Relaxed structures from a DFT study of an O vacancy holding one H in amorphous InGaZnO4 (cooled at 3 K/ps)

They can include metastable forms and reference structures, such as a clean host or a free molecule. Learned potentials proposed many of the starting structures, and made any amorphous part.

A periodic cell (Ga24HIn24O95Zn24, charge -1), relaxed in HSE06:
168
Lattice="12.8775 0 0 0 12.8775 0 0 0 12.8775" pbc="T T T"
O 5.479 1.585 0.382
O 5.276 4.556 0.517
O 10.679 10.756 0.493
O 8.385 8.989 0.624
O 10.025 1.128 0.686
O 11.103 7.215 0.667
O 1.261 10.171 0.722
Zn 11.788 0.643 0.926
Zn 9.214 12.181 0.925
In 3.281 4.838 1.013
O 5.877 8.517 1.068
In 3.443 11.207 1.063
Zn 10.281 8.921 1.167
O 9.701 4.49 1.256
Ga 7.626 7.344 1.263
Zn 12.424 10.801 1.319
O 0.663 1.361 1.466
In 2.208 8.275 1.453
O 5.53 11.66 1.462
In 7.005 10.238 1.729
Ga 6.036 0.559 1.789
In 8.817 2.527 1.783
O 3.526 6.723 1.798
O 1.46 4.278 1.862
Ga 10.462 6.017 1.895
O 7.787 0.707 2.225
Zn 6.053 4.762 2.309
O 9.213 7.31 2.515
O 8.718 11.089 2.529
O 0.717 7.544 2.605
O 3.577 9.428 2.621
O 11.854 12.342 2.646
Ga 0.953 2.729 2.673
O 6.683 6.544 2.665
O 11.578 9.507 2.747
O 2.583 12.008 2.724
O 7.174 3.357 2.795
In 4.982 7.806 2.912
Zn 0.609 5.655 2.955
Zn 0.883 12.761 2.954
O 4.229 4.281 3.145
O 11.563 5.44 3.22
O 5.181 1.1 3.332
Ga 4.174 2.546 3.645
O 2.379 2.112 3.739
O 9.822 2.616 3.738
In 10.484 10.968 3.691
Ga 12.838 8.676 3.775
O 6.671 9.109 3.762
Zn 8.076 12.602 3.829
O 12.452 2.728 3.897
Zn 11.166 1.15 4.108
Ga 10.872 4.121 4.31
In 8.422 7.947 4.278
In 2.958 10.733 4.271
Zn 3.467 5.378 4.636
O 1.587 5.608 4.637
O 1.091 9.916 4.591
In 7.87 3.338 4.682
O 6.536 11.789 4.655
O 9.808 12.652 4.703
O 0.78 0.135 4.874
O 9.215 4.891 4.926
O 4.664 6.987 4.857
O 9.482 9.608 4.984
Ga 6.159 10.13 5.25
Ga 2.291 1.135 5.353
O 12.468 7.933 5.434
In 5.611 0.541 5.472
O 4.364 2.262 5.53
O 3.482 12.567 5.53
O 7.59 1.507 5.644
O 4.341 9.93 5.636
O 6.283 4.533 5.661
Ga 0.956 6.752 5.848
Zn 12.797 2.692 5.966
O 11.718 4.253 5.976
Ga 5.999 6.33 6.002
O 7.711 7.114 6.018
O 11.366 1.266 6.247
O 11.832 10.695 6.245
Ga 0.533 9.47 6.411
Zn 3.913 8.195 6.534
In 9.351 0.824 6.619
Ga 4.974 3.606 6.627
O 3.68 4.869 6.603
O 2.004 8.111 6.595
Ga 10.056 10.257 6.618
Zn 8.838 5.486 6.659
In 12.704 12.595 6.654
O 1.46 1.942 6.785
O 6.874 9.843 6.928
O 1.465 11.048 7.224
O 0.588 5.875 7.45
O 5.354 7.219 7.499
In 3.456 11.79 7.49
O 9.469 11.813 7.502
O 5.618 12.629 7.472
Ga 11.796 5.092 7.587
Zn 7.738 8.282 7.754
O 10.259 6.026 7.901
O 9.609 9.019 7.852
O 9.161 2.445 8.044
O 5.767 2.775 8.018
Zn 2.364 5.046 7.98
O 7.73 4.922 8.195
Ga 6.208 10.988 8.207
O 0.001 8.896 8.293
O 0.147 0.166 8.74
Ga 7.484 3.17 8.702
O 4.491 10.473 8.747
O 3.261 0.52 8.777
Zn 1.692 1.654 8.835
Zn 1.106 7.407 8.771
O 11.974 3.772 8.875
O 2.87 6.707 9.134
In 0.528 10.91 9.107
In 5.281 1.07 9.215
Ga 10.298 3.182 9.294
O 2.165 3.627 9.287
In 4.943 6.189 9.267
Ga 9.308 11.353 9.345
Ga 9.024 6.04 9.37
In 10.994 8.776 9.383
O 7.443 11.478 9.414
O 7.691 7.338 9.458
O 11.424 10.902 9.528
O 7.186 1.864 10.01
O 9.283 4.442 10.238
O 0.511 6.227 10.318
Ga 3.685 3.967 10.386
O 9.905 12.754 10.376
In 11.871 0.67 10.46
O 10.211 7.167 10.503
O 1.889 10.473 10.518
O 9.437 9.883 10.581
Zn 3.822 10.906 10.569
In 0.477 4.065 10.665
O 5.098 12.465 10.847
O 0.712 1.955 10.872
O 4.417 2.335 10.863
O 10.55 2.289 10.888
H 6.521 4.375 11.05
Zn 2.515 6.559 11.095
In 8.232 8.353 11.289
O 12.304 8.999 11.331
O 6.458 9.483 11.287
Zn 6.777 11.38 11.272
In 8.632 1.126 11.444
O 4.763 7.048 11.371
Zn 11.049 10.75 11.521
In 11.987 6.838 11.733
O 2.638 4.671 11.828
Ga 1.161 9.456 11.854
Ga 4.388 0.851 12.01
O 11.91 4.72 12.031
Zn 6.093 5.697 11.98
In 9.967 4.012 12.159
Ga 5.142 8.652 12.217
O 12.512 12.543 12.184
Zn 6.271 3.128 12.269
O 3.816 9.915 12.327
Zn 1.261 0.841 12.42
O 1.742 7.774 12.362
O 7.721 6.606 12.472
O 7.827 12.377 12.466
O 8.188 2.833 12.603
O 2.95 0.014 12.695

A periodic cell (Ga24HIn24O95Zn24, charge +1), relaxed in r2SCAN:
168
Lattice="12.8775 0 0 0 12.8775 0 0 0 12.8775" pbc="T T T"
O 5.291 4.396 0.323
O 5.403 1.488 0.47
O 10.696 10.768 0.496
O 9.999 1.135 0.632
O 8.424 8.953 0.599
O 11.105 7.228 0.658
O 1.256 10.152 0.727
Zn 11.759 0.625 0.911
In 3.263 4.757 1.041
Zn 9.208 12.166 0.958
O 5.927 8.526 1.075
In 3.417 11.174 1.1
Zn 10.319 8.942 1.168
O 9.701 4.506 1.288
Ga 7.71 7.301 1.26
In 2.217 8.231 1.429
Zn 12.436 10.788 1.351
O 0.636 1.34 1.453
O 5.541 11.588 1.464
O 3.623 6.7 1.623
Ga 6.055 0.473 1.839
In 8.818 2.518 1.783
In 7.053 10.208 1.821
O 1.421 4.246 1.853
Ga 10.509 6.023 1.904
O 7.822 0.649 2.225
Zn 6.072 4.657 2.212
O 6.651 6.439 2.525
O 9.222 7.287 2.52
O 0.76 7.491 2.621
O 3.572 9.39 2.621
O 8.783 11.052 2.561
O 11.852 12.329 2.632
Ga 0.929 2.697 2.682
O 2.582 12.028 2.747
O 7.129 3.26 2.793
O 11.604 9.472 2.761
In 5.004 7.766 2.879
Zn 0.867 12.743 2.95
Zn 0.619 5.61 2.976
O 4.236 4.237 3.051
O 11.582 5.462 3.253
O 5.175 1.03 3.357
Ga 4.183 2.499 3.617
O 2.377 2.105 3.732
O 9.818 2.62 3.743
Ga 12.866 8.626 3.785
O 6.705 9.028 3.776
In 10.553 10.955 3.755
O 12.444 2.736 3.929
Zn 8.128 12.6 3.868
Zn 11.179 1.17 4.151
Ga 10.88 4.128 4.323
In 8.502 7.904 4.321
In 2.962 10.738 4.283
Zn 3.496 5.313 4.618
O 1.624 5.549 4.642
O 1.114 9.864 4.618
O 6.556 11.755 4.607
In 7.879 3.32 4.677
O 9.855 12.663 4.734
O 4.668 6.935 4.808
O 0.757 0.15 4.869
O 9.213 4.913 4.911
O 9.484 9.597 5.01
Ga 6.199 10.104 5.241
Ga 2.284 1.139 5.357
In 5.612 0.504 5.467
O 4.371 2.262 5.513
O 12.489 7.881 5.453
O 3.473 12.563 5.543
O 7.59 1.476 5.643
O 6.309 4.506 5.65
O 4.371 9.931 5.621
Ga 0.971 6.686 5.858
Zn 12.811 2.732 6.019
O 11.731 4.295 5.99
Ga 6.003 6.298 5.983
O 7.723 7.083 6.04
O 11.823 10.672 6.22
O 11.365 1.315 6.306
Zn 3.887 8.188 6.383
Ga 0.526 9.441 6.429
Ga 5.003 3.577 6.624
O 3.77 4.909 6.6
Ga 10.049 10.24 6.643
In 12.681 12.591 6.65
In 9.347 0.837 6.659
Zn 8.842 5.444 6.664
O 2.015 8.045 6.669
O 1.491 1.979 6.797
O 6.932 9.879 6.924
O 1.471 11.031 7.209
O 5.371 7.351 7.381
O 0.656 5.83 7.487
In 3.466 11.759 7.503
O 9.463 11.796 7.501
O 5.606 12.624 7.484
Ga 11.814 5.123 7.614
Zn 7.772 8.296 7.693
O 10.23 6 7.934
O 9.619 8.966 7.863
Zn 2.498 5.068 8
O 9.091 2.478 8.092
O 5.746 2.782 8.069
O 7.655 4.992 8.203
Ga 6.231 10.992 8.215
O 0.032 8.886 8.311
O 0.182 0.19 8.723
Zn 1.252 7.42 8.714
O 3.262 0.482 8.834
Zn 1.716 1.649 8.819
Ga 7.449 3.231 8.758
O 4.526 10.414 8.766
O 11.952 3.776 8.887
In 0.544 10.935 9.107
O 3.084 6.669 9.204
In 5.285 1.049 9.253
Ga 10.26 3.219 9.32
O 2.258 3.648 9.299
Ga 8.947 6.07 9.365
In 5.223 6.946 9.36
In 11.016 8.805 9.403
Ga 9.3 11.41 9.352
O 7.432 11.575 9.422
O 7.482 7.364 9.46
O 11.43 10.95 9.536
H 4.892 4.796 10.053
O 9.878 0.031 10.231
O 7.087 2.055 10.2
O 9.165 4.459 10.242
O 0.56 6.251 10.25
In 11.868 0.73 10.409
Ga 3.626 3.855 10.545
O 10.086 7.208 10.505
O 1.912 10.425 10.496
In 0.448 4.082 10.628
O 9.435 9.957 10.585
Zn 3.813 10.917 10.564
O 0.741 1.982 10.85
O 10.564 2.379 10.94
O 5.106 12.428 10.876
O 4.429 2.276 10.987
Zn 2.487 6.555 11.094
O 6.459 9.495 11.224
In 8.277 8.392 11.314
O 12.284 9.017 11.318
Zn 6.816 11.396 11.287
O 4.785 7.152 11.415
In 8.697 1.181 11.501
Zn 11.099 10.812 11.531
In 12.055 6.884 11.736
O 2.61 4.686 11.866
Ga 1.158 9.461 11.852
O 11.892 4.793 11.991
Ga 4.341 0.741 12.077
O 12.465 12.553 12.13
Zn 6.231 2.872 12.216
In 9.922 4.123 12.166
Zn 5.949 5.901 12.32
Ga 5.176 8.779 12.283
O 3.764 9.905 12.334
Zn 1.223 0.841 12.408
O 7.713 6.549 12.433
O 1.644 7.731 12.351
O 7.863 12.401 12.459
O 8.123 2.92 12.62
O 2.866 12.8 12.674

A periodic cell (Ga24HIn24O95Zn24, charge +1), relaxed in HSE06:
168
Lattice="12.8775 0 0 0 12.8775 0 0 0 12.8775" pbc="T T T"
O 5.28 4.458 0.396
O 5.341 1.48 0.538
O 10.683 10.764 0.482
O 9.996 1.157 0.629
O 11.084 7.195 0.644
O 8.421 8.946 0.61
O 1.25 10.153 0.717
Zn 11.757 0.649 0.922
Zn 9.193 12.191 0.926
In 3.252 4.785 1.079
O 5.912 8.536 1.064
Zn 10.33 8.927 1.144
In 3.41 11.186 1.089
O 9.684 4.481 1.237
Ga 7.706 7.307 1.267
Zn 12.428 10.804 1.318
In 2.203 8.243 1.44
O 0.64 1.364 1.468
O 5.531 11.583 1.504
O 3.597 6.712 1.673
In 8.813 2.514 1.771
In 7.045 10.206 1.791
Ga 6.035 0.459 1.876
O 1.425 4.262 1.881
Ga 10.48 5.992 1.886
O 7.801 0.671 2.228
Zn 6.054 4.696 2.298
O 6.634 6.482 2.536
O 9.21 7.259 2.532
O 8.754 11.074 2.532
O 0.737 7.521 2.619
O 3.56 9.399 2.607
O 11.855 12.338 2.624
Ga 0.933 2.713 2.696
O 2.576 12.014 2.741
O 7.156 3.297 2.783
O 11.602 9.49 2.755
In 4.993 7.798 2.877
Zn 0.596 5.641 2.985
Zn 0.874 12.767 2.959
O 4.223 4.229 3.081
O 11.561 5.42 3.219
O 5.187 1.049 3.395
Ga 4.169 2.496 3.646
O 2.371 2.097 3.749
O 9.825 2.601 3.72
In 10.52 10.968 3.69
Ga 12.862 8.657 3.793
O 6.718 9.059 3.761
O 12.447 2.725 3.934
Zn 8.115 12.605 3.857
Zn 11.178 1.153 4.141
Ga 10.886 4.102 4.319
In 8.504 7.957 4.304
In 2.961 10.74 4.277
Zn 3.485 5.336 4.629
O 1.617 5.596 4.639
O 1.125 9.873 4.632
O 6.562 11.777 4.643
In 7.887 3.303 4.667
O 9.847 12.643 4.721
O 4.684 6.944 4.799
O 0.767 0.136 4.884
O 9.225 4.856 4.924
O 9.52 9.617 4.996
Ga 6.193 10.117 5.23
Ga 2.283 1.127 5.371
In 5.613 0.516 5.488
O 4.363 2.258 5.535
O 12.499 7.902 5.456
O 6.306 4.51 5.634
O 4.375 9.91 5.568
O 3.473 12.558 5.563
O 7.597 1.486 5.653
Ga 0.976 6.712 5.871
Zn 12.8 2.706 6.015
O 11.748 4.29 5.982
Ga 6.025 6.306 5.956
O 7.739 7.094 6.004
O 11.371 1.28 6.285
O 11.858 10.678 6.28
Zn 3.902 8.189 6.377
Ga 0.545 9.448 6.444
In 9.358 0.823 6.63
Ga 5 3.593 6.616
O 3.748 4.897 6.595
Zn 8.865 5.461 6.647
Ga 10.082 10.255 6.635
O 2.026 8.057 6.675
In 12.702 12.591 6.667
O 1.472 1.941 6.815
O 6.898 9.869 6.921
O 1.484 11.043 7.243
O 5.375 7.312 7.381
O 0.659 5.839 7.489
In 3.453 11.812 7.533
O 9.481 11.808 7.504
O 5.605 12.641 7.49
Ga 11.823 5.123 7.597
Zn 7.781 8.301 7.684
O 9.625 8.979 7.842
O 10.247 6.003 7.927
O 9.147 2.477 8.029
Zn 2.503 5.065 8.017
O 5.741 2.807 8.06
O 7.695 4.96 8.182
Ga 6.217 11 8.202
O 0.038 8.868 8.321
Ga 7.481 3.187 8.678
Zn 1.253 7.408 8.731
O 0.159 0.168 8.751
Zn 1.707 1.644 8.844
O 4.508 10.457 8.759
O 3.287 0.526 8.859
O 11.963 3.785 8.877
In 0.525 10.91 9.109
In 5.319 1.067 9.249
O 3.085 6.657 9.214
Ga 10.273 3.22 9.285
O 2.281 3.653 9.334
Ga 8.948 6.044 9.349
Ga 9.306 11.379 9.341
In 5.222 6.899 9.351
O 7.486 7.334 9.444
In 11.009 8.784 9.387
O 7.443 11.542 9.398
O 11.42 10.898 9.518
O 7.18 1.928 10.035
H 4.914 4.827 10.06
O 9.194 4.444 10.229
O 0.565 6.235 10.288
In 11.873 0.713 10.442
O 9.92 12.764 10.385
O 10.087 7.19 10.484
O 1.88 10.44 10.511
Ga 3.647 3.857 10.573
In 0.444 4.08 10.614
O 9.419 9.903 10.558
Zn 3.787 10.949 10.562
O 0.732 1.992 10.849
O 10.528 2.326 10.878
O 5.113 12.453 10.864
O 4.53 2.323 11.026
Zn 2.488 6.543 11.11
O 6.482 9.492 11.231
In 8.262 8.364 11.306
O 12.271 8.973 11.319
Zn 6.812 11.394 11.258
In 8.648 1.152 11.444
O 4.799 7.178 11.391
Zn 11.02 10.819 11.505
In 11.987 6.849 11.704
O 2.656 4.689 11.9
Ga 1.132 9.448 11.851
O 11.869 4.757 11.957
Ga 4.364 0.755 12.069
In 9.923 4.049 12.139
O 12.483 12.579 12.165
Zn 5.923 5.937 12.337
Ga 5.176 8.8 12.267
O 3.802 9.962 12.322
Zn 1.231 0.851 12.426
Zn 6.189 2.915 12.425
O 7.697 6.563 12.443
O 1.718 7.767 12.354
O 7.817 12.415 12.46
O 8.093 2.876 12.578
O 2.885 12.821 12.661

A periodic cell (Ga24HIn24O95Zn24, charge +1), relaxed in r2SCAN:
168
Lattice="12.8775 0 0 0 12.8775 0 0 0 12.8775" pbc="T T T"
O 5.368 4.484 0.291
O 5.506 1.494 0.397
O 8.406 8.966 0.536
O 9.969 1.148 0.583
O 10.715 10.802 0.564
O 11.175 7.298 0.72
O 1.27 10.178 0.787
Zn 11.722 0.64 0.919
In 3.332 4.801 1.039
Zn 9.19 12.174 0.983
O 5.917 8.505 1.091
Ga 7.64 7.297 1.18
Zn 10.265 8.954 1.205
In 3.436 11.167 1.152
O 9.639 4.564 1.272
Zn 12.444 10.752 1.446
O 5.557 11.612 1.433
O 0.593 1.304 1.511
In 2.208 8.234 1.476
Ga 6.083 0.494 1.811
In 8.809 2.55 1.754
O 3.568 6.705 1.773
In 7.031 10.191 1.786
O 1.456 4.273 1.861
Ga 10.502 6.059 1.885
Zn 6.131 4.71 2.129
O 7.853 0.65 2.201
O 9.219 7.352 2.459
O 6.712 6.471 2.583
O 3.593 9.401 2.65
O 8.747 11.03 2.563
Ga 0.945 2.719 2.65
O 0.739 7.517 2.663
O 11.792 12.364 2.681
O 7.118 3.268 2.76
O 11.599 9.488 2.814
O 2.558 12.008 2.79
In 5.014 7.756 2.922
O 4.283 4.26 3.033
Zn 0.632 5.623 2.982
Zn 0.842 12.726 2.966
O 11.579 5.459 3.218
O 5.197 1.034 3.322
O 2.413 2.095 3.645
Ga 4.219 2.52 3.565
O 9.802 2.611 3.707
Ga 12.853 8.635 3.843
O 6.674 9.05 3.781
In 10.497 10.938 3.777
O 12.423 2.725 3.863
Zn 8.092 12.598 3.854
Zn 11.153 1.139 4.075
Ga 10.863 4.118 4.259
In 8.434 7.871 4.263
In 2.972 10.7 4.305
Zn 3.523 5.34 4.6
O 1.648 5.582 4.644
O 6.547 11.754 4.632
In 7.849 3.341 4.655
O 1.103 9.89 4.654
O 9.812 12.656 4.737
O 0.751 0.181 4.873
O 9.206 4.913 4.882
O 4.675 6.962 4.862
O 9.456 9.552 5.021
Ga 2.32 1.142 5.265
Ga 6.194 10.098 5.261
In 5.609 0.512 5.465
O 4.368 2.254 5.462
O 12.521 7.891 5.517
O 3.485 12.564 5.507
O 7.578 1.49 5.625
O 6.268 4.508 5.609
O 4.369 9.948 5.707
Zn 12.801 2.699 5.885
O 11.706 4.254 5.927
Ga 1.06 6.733 5.876
Ga 5.992 6.301 6.024
O 7.735 7.077 6.039
O 11.809 10.671 6.235
O 11.349 1.304 6.292
Ga 0.539 9.463 6.47
In 9.327 0.812 6.631
O 1.554 2.112 6.626
Ga 4.974 3.569 6.586
O 3.74 4.887 6.615
Zn 8.937 5.55 6.618
Zn 3.96 8.207 6.601
Ga 10.036 10.214 6.64
In 12.653 12.582 6.624
O 2.05 8.105 6.71
O 6.951 9.836 6.931
O 1.44 11.107 7.211
In 3.481 11.734 7.444
Ga 11.881 5.092 7.513
O 0.676 5.842 7.472
O 5.423 7.272 7.504
O 9.447 11.776 7.504
O 5.605 12.596 7.486
Zn 7.812 8.275 7.724
O 10.332 6.021 7.865
O 9.702 8.992 7.926
O 5.706 2.689 8.001
O 7.568 4.841 8.013
Zn 2.476 4.978 8.042
O 9.027 2.461 8.068
Ga 6.188 10.934 8.198
O 0.1 8.98 8.376
Zn 1.726 1.698 8.518
O 0.208 0.35 8.718
Ga 7.369 3.097 8.727
H 7.363 5.535 8.668
O 4.479 10.39 8.729
O 3.201 0.476 8.752
O 11.908 3.759 8.808
Zn 1.232 7.407 8.753
In 5.182 1.026 9.245
O 2.023 3.552 9.248
O 2.984 6.564 9.179
In 0.645 11.049 9.15
Ga 10.226 3.186 9.265
Ga 9.204 11.417 9.347
In 5.082 6.305 9.378
O 7.907 7.259 9.387
O 7.365 11.454 9.444
Ga 9.465 6.253 9.486
In 11.13 8.968 9.457
O 11.542 11.184 9.669
O 9.685 0.157 10.057
O 9.232 4.542 10.136
O 6.99 2.056 10.232
In 11.719 0.58 10.312
O 0.535 6.256 10.285
O 1.973 10.507 10.542
In 0.187 4.146 10.591
O 10.402 7.336 10.624
O 9.499 10.005 10.588
Zn 3.891 10.817 10.568
O 10.673 2.396 10.875
Ga 2.758 3.157 10.925
O 5.1 12.391 10.856
O 4.296 2.205 10.985
Zn 2.563 6.514 11.143
O 6.404 9.434 11.24
O 1.119 2.305 11.301
In 8.26 8.412 11.265
Zn 6.779 11.332 11.32
O 12.378 9.154 11.355
In 8.646 1.176 11.527
O 4.528 7.121 11.541
Zn 11.17 10.799 11.626
Zn 5.967 5.772 11.834
O 2.635 4.687 11.929
In 12.232 6.993 11.869
Ga 1.266 9.517 11.899
O 11.789 4.885 12.032
Ga 4.388 0.679 12.103
Zn 6.185 2.971 12.146
In 9.852 4.184 12.136
O 12.452 12.68 12.091
Ga 5.11 8.674 12.294
O 7.677 6.565 12.354
O 1.58 7.725 12.389
O 3.739 9.885 12.379
O 7.885 12.344 12.433
Zn 1.238 0.817 12.541
O 8.13 2.951 12.558
O 2.906 12.806 12.766

A periodic cell (Ga24HIn24O95Zn24, charge +1), relaxed in HSE06:
168
Lattice="12.8775 0 0 0 12.8775 0 0 0 12.8775" pbc="T T T"
O 5.365 4.492 0.298
O 5.5 1.479 0.404
O 8.396 8.966 0.546
O 9.966 1.15 0.583
O 10.703 10.788 0.559
O 11.161 7.272 0.71
O 1.264 10.173 0.785
Zn 11.725 0.643 0.909
Zn 9.178 12.181 0.969
In 3.333 4.814 1.056
O 5.904 8.53 1.091
In 3.432 11.171 1.149
O 9.65 4.541 1.241
Ga 7.621 7.311 1.177
Zn 10.262 8.932 1.196
Zn 12.433 10.744 1.433
O 0.595 1.323 1.517
In 2.193 8.234 1.479
O 5.549 11.611 1.459
Ga 6.074 0.491 1.821
In 8.813 2.546 1.75
O 3.554 6.712 1.778
In 7.022 10.197 1.773
O 1.471 4.282 1.887
Ga 10.483 6.04 1.879
Zn 6.123 4.71 2.142
O 7.842 0.662 2.202
O 9.201 7.33 2.47
O 6.681 6.485 2.554
O 3.578 9.396 2.638
O 8.725 11.043 2.551
Ga 0.952 2.728 2.658
O 0.728 7.537 2.67
O 11.8 12.357 2.657
O 7.149 3.291 2.762
O 11.593 9.493 2.819
O 2.555 11.989 2.788
In 5.004 7.766 2.907
O 4.277 4.248 3.038
Zn 0.617 5.64 2.992
Zn 0.85 12.746 2.959
O 11.562 5.437 3.205
O 5.206 1.048 3.333
Ga 4.212 2.517 3.586
O 2.411 2.088 3.664
O 9.815 2.601 3.688
In 10.478 10.957 3.723
O 6.685 9.066 3.772
O 12.434 2.721 3.869
Ga 12.851 8.656 3.852
Zn 8.086 12.612 3.855
Zn 11.157 1.135 4.078
Ga 10.87 4.102 4.265
In 8.45 7.935 4.256
In 2.969 10.691 4.296
Zn 3.516 5.346 4.608
O 1.646 5.619 4.648
In 7.856 3.328 4.652
O 1.109 9.895 4.668
O 6.553 11.77 4.657
O 9.817 12.645 4.728
O 4.688 6.96 4.838
O 0.742 0.164 4.872
O 9.22 4.854 4.918
O 9.492 9.582 5.012
Ga 6.187 10.108 5.249
Ga 2.306 1.117 5.265
In 5.61 0.518 5.474
O 4.391 2.257 5.472
O 12.522 7.911 5.521
O 3.483 12.56 5.516
O 7.594 1.491 5.628
O 6.29 4.517 5.624
O 4.37 9.933 5.661
Zn 12.798 2.687 5.885
O 11.731 4.259 5.925
Ga 1.053 6.753 5.885
Ga 6.012 6.317 5.992
O 7.754 7.09 6.005
O 11.349 1.286 6.288
O 11.842 10.689 6.294
Ga 0.55 9.472 6.483
In 9.336 0.806 6.621
O 1.53 2.052 6.639
Ga 4.992 3.579 6.588
O 3.73 4.863 6.607
Zn 8.937 5.561 6.618
Zn 3.962 8.209 6.578
Ga 10.067 10.245 6.632
In 12.673 12.595 6.64
O 2.05 8.115 6.711
O 6.924 9.833 6.924
O 1.449 11.118 7.241
Ga 11.881 5.093 7.51
O 0.67 5.853 7.474
O 5.419 7.252 7.477
In 3.466 11.776 7.462
O 9.451 11.789 7.505
O 5.597 12.614 7.489
Zn 7.837 8.288 7.71
O 10.336 6.018 7.866
O 9.714 9.02 7.906
O 5.717 2.696 8.002
O 7.62 4.815 8.04
Zn 2.477 4.987 8.043
O 9.049 2.43 8.081
Ga 6.171 10.944 8.181
O 0.098 8.974 8.387
Zn 1.714 1.698 8.544
O 0.19 0.334 8.741
Ga 7.388 3.068 8.716
H 7.337 5.499 8.669
O 4.46 10.421 8.713
O 3.21 0.503 8.764
O 11.915 3.769 8.811
Zn 1.229 7.4 8.764
In 5.181 1.047 9.248
O 2.987 6.569 9.178
In 0.623 11.026 9.153
Ga 10.242 3.18 9.263
O 2.035 3.559 9.258
Ga 9.196 11.396 9.338
In 5.076 6.304 9.357
O 7.933 7.272 9.379
In 11.121 8.946 9.441
O 7.362 11.427 9.423
Ga 9.463 6.234 9.487
O 11.531 11.157 9.678
O 9.681 0.104 10.109
O 7.001 2.026 10.21
O 9.269 4.53 10.153
In 11.7 0.537 10.327
O 0.552 6.246 10.309
O 1.945 10.507 10.548
In 0.204 4.146 10.581
O 10.432 7.316 10.594
O 9.483 9.969 10.569
Zn 3.863 10.834 10.559
O 5.088 12.405 10.843
O 10.68 2.363 10.856
Ga 2.782 3.184 10.933
O 4.308 2.216 10.992
Zn 2.574 6.52 11.155
O 1.151 2.34 11.315
In 8.229 8.407 11.256
O 6.402 9.442 11.251
Zn 6.763 11.343 11.294
O 12.367 9.132 11.357
In 8.62 1.158 11.522
O 4.521 7.148 11.543
Zn 11.124 10.743 11.617
Zn 5.939 5.796 11.842
O 2.673 4.699 11.949
In 12.219 6.975 11.861
Ga 1.244 9.514 11.904
O 11.806 4.863 12.017
Ga 4.387 0.685 12.097
In 9.897 4.118 12.129
O 12.466 12.697 12.097
Zn 6.187 2.968 12.193
O 7.646 6.6 12.348
Ga 5.1 8.694 12.293
O 1.58 7.735 12.397
O 3.748 9.918 12.373
O 7.862 12.341 12.432
Zn 1.245 0.839 12.542
O 8.139 2.93 12.544
O 2.913 12.82 12.776
